Relaxed structures: Fm-3m Ni(100) on Fm-3m NaCl(100)

5 cells of Ni(100) on 2 of NaCl(100), with [031] along [001]; the film is strained by +1.2% and +1.2% in the plane and −1.3% along its normal. The learned potential PET-MAD placed the film on the substrate, for up to three pairs of terminations. DFT then relaxed up to 6 Å on each side of the interface, with the rest of the substrate held and the rest of the film rigid, and the same atoms of each slab alone.

The strained slab of Fm-3m Ni(100) alone (Ni35), relaxed in r2SCAN+rVV10:
35
Lattice="3.9255 3.9255 0 -3.9255 3.9255 0 0 0 24" pbc="T T F"
Ni 0.821 2.361 6.923
Ni -1.534 3.146 6.923
Ni -3.889 3.932 6.923
Ni 1.606 4.717 6.923
Ni -0.749 5.502 6.923
Ni -0.749 1.576 8.565
Ni 2.392 3.146 8.565
Ni 0.036 3.932 8.565
Ni -2.319 4.717 8.565
Ni 0.821 6.287 8.565
Ni 0.821 2.361 10.292
Ni -1.534 3.146 10.292
Ni -3.889 3.932 10.292
Ni 1.606 4.717 10.292
Ni -0.749 5.502 10.292
Ni -0.749 1.576 12
Ni 2.392 3.146 12
Ni 0.036 3.932 12
Ni -2.319 4.717 12
Ni 0.821 6.287 12
Ni 0.821 2.361 13.711
Ni -1.534 3.146 13.711
Ni -3.889 3.932 13.711
Ni 1.606 4.717 13.711
Ni -0.749 5.502 13.711
Ni -0.749 1.576 15.423
Ni 2.392 3.146 15.423
Ni 0.036 3.932 15.423
Ni -2.319 4.717 15.423
Ni 0.821 6.287 15.423
Ni 0.821 2.361 17.134
Ni -1.534 3.146 17.134
Ni -3.889 3.932 17.134
Ni 1.606 4.717 17.134
Ni -0.749 5.502 17.134
